Relaxed surfaces of LiBa3Ti5Ta3O21 (Cmc21)

Miller indices refer to the conventional cell with roughly a = 16.0 Å, b = 9.2 Å, c = 11.7 Å. A slab's termination, or an adsorbate's site, needn't be the most stable one. Unless it was free, the lattice is the bulk crystal's, which may come from another functional.

A (100) slab (12 Ba, 4 Li, 84 O, 12 Ta and 20 Ti atoms), relaxed in r2SCAN with the first 52 atoms held:
132
Lattice="9.0748 0 0 0 11.6128 0 0 0 31.8888" pbc="T T F"
O 8.171 1.805 13.298
O 0.94 4.154 13.32
O 0.904 7.612 13.298
O 8.135 9.96 13.32
O 3.637 0.08 13.616
O 5.509 2.112 13.635
O 3.646 3.817 13.584
O 5.438 5.887 13.616
O 3.566 7.919 13.635
O 5.429 9.624 13.584
Ti 3.4 1.928 13.971
Ti 5.649 4.059 14.033
Ti 5.675 7.735 13.971
Ti 3.426 9.866 14.033
O 1.596 1.805 14.482
O 7.483 4.141 14.452
O 7.479 7.612 14.482
O 1.591 9.947 14.452
Ta 0.006 2.975 14.623
Ta 9.068 8.782 14.623
Ba 6.339 0.052 15.208
Ba 2.736 5.858 15.208
O 3.881 1.831 15.803
O 5.188 4.195 15.833
O 5.194 7.637 15.803
O 3.887 10.001 15.833
O 8.418 1.831 16.086
O 0.65 4.195 16.056
O 0.657 7.637 16.086
O 8.424 10.001 16.056
Ba 1.801 0.052 16.681
Ba 7.274 5.858 16.681
Ta 4.544 2.975 17.266
Ta 4.531 8.782 17.266
O 6.133 1.805 17.407
O 2.946 4.141 17.437
O 2.942 7.612 17.407
O 6.129 9.947 17.437
Ti 7.937 1.928 17.918
Ti 1.112 4.059 17.855
Ti 1.138 7.735 17.918
Ti 7.963 9.866 17.855
O 8.174 0.08 18.273
O 0.971 2.112 18.254
O 8.184 3.817 18.305
O 0.9 5.887 18.273
O 8.104 7.919 18.254
O 0.891 9.624 18.305
O 3.634 1.805 18.591
O 5.478 4.154 18.568
O 5.441 7.612 18.591
O 3.597 9.96 18.568
O 8.327 1.628 7.792
O 0.77 4.009 7.83
O 0.747 7.435 7.792
O 8.305 9.815 7.83
Ba 2.328 5.715 8.669
Ba 6.747 11.521 8.669
Ta 9.041 2.822 8.906
Ta 0.033 8.628 8.906
O 7.258 3.844 9.23
O 1.817 9.651 9.23
O 1.642 1.752 9.422
O 3.887 3.562 9.397
O 7.432 7.559 9.422
O 5.187 9.368 9.397
Ti 3.299 1.883 10.039
Ti 5.693 3.944 10.02
Ti 5.776 7.69 10.039
Ti 3.382 9.751 10.02
O 3.678 0.004 10.175
O 5.397 5.81 10.175
O 5.423 1.987 10.465
O 3.652 7.794 10.465
O 8.16 1.714 10.673
O 1.004 4.156 10.651
O 0.915 7.521 10.673
O 8.071 9.962 10.651
O 2.801 2.175 11.839
O 6.274 7.981 11.839
Ba 0.867 0.068 11.855
Li 4.425 0.054 11.914
Ta 6.766 1.878 11.908
O 6.342 3.868 11.887
Li 4.65 5.86 11.914
Ba 8.208 5.874 11.855
Ta 2.309 7.685 11.908
O 2.733 9.674 11.887
Ti 2.141 4.031 11.998
O 2.796 5.796 11.97
Ti 6.934 9.837 11.998
O 6.279 11.603 11.97
Ti 6.678 4.031 19.89
O 7.334 5.796 19.919
Ti 2.396 9.837 19.89
O 1.741 11.603 19.919
Ba 5.404 0.068 20.034
Li 8.963 0.054 19.975
Ta 2.229 1.878 19.981
O 7.338 2.175 20.05
O 1.804 3.868 20.002
Li 0.112 5.86 19.975
Ba 3.67 5.874 20.034
Ta 6.846 7.685 19.981
O 1.736 7.981 20.05
O 7.27 9.674 20.002
O 3.623 1.714 21.216
O 5.542 4.156 21.238
O 5.452 7.521 21.216
O 3.533 9.962 21.238
O 0.885 1.987 21.424
O 8.19 7.794 21.424
O 8.215 0.004 21.714
O 0.859 5.81 21.714
Ti 7.836 1.883 21.849
Ti 1.239 7.69 21.849
Ti 1.156 3.944 21.868
Ti 7.919 9.751 21.868
O 6.18 1.752 22.467
O 8.425 3.562 22.491
O 2.895 7.559 22.467
O 0.65 9.368 22.491
O 2.72 3.844 22.658
O 6.355 9.651 22.658
Ta 4.504 2.822 22.982
Ta 4.571 8.628 22.982
Ba 6.865 5.715 23.22
Ba 2.21 11.521 23.22
O 3.79 1.628 24.097
O 5.307 4.009 24.059
O 5.285 7.435 24.097
O 3.768 9.815 24.059
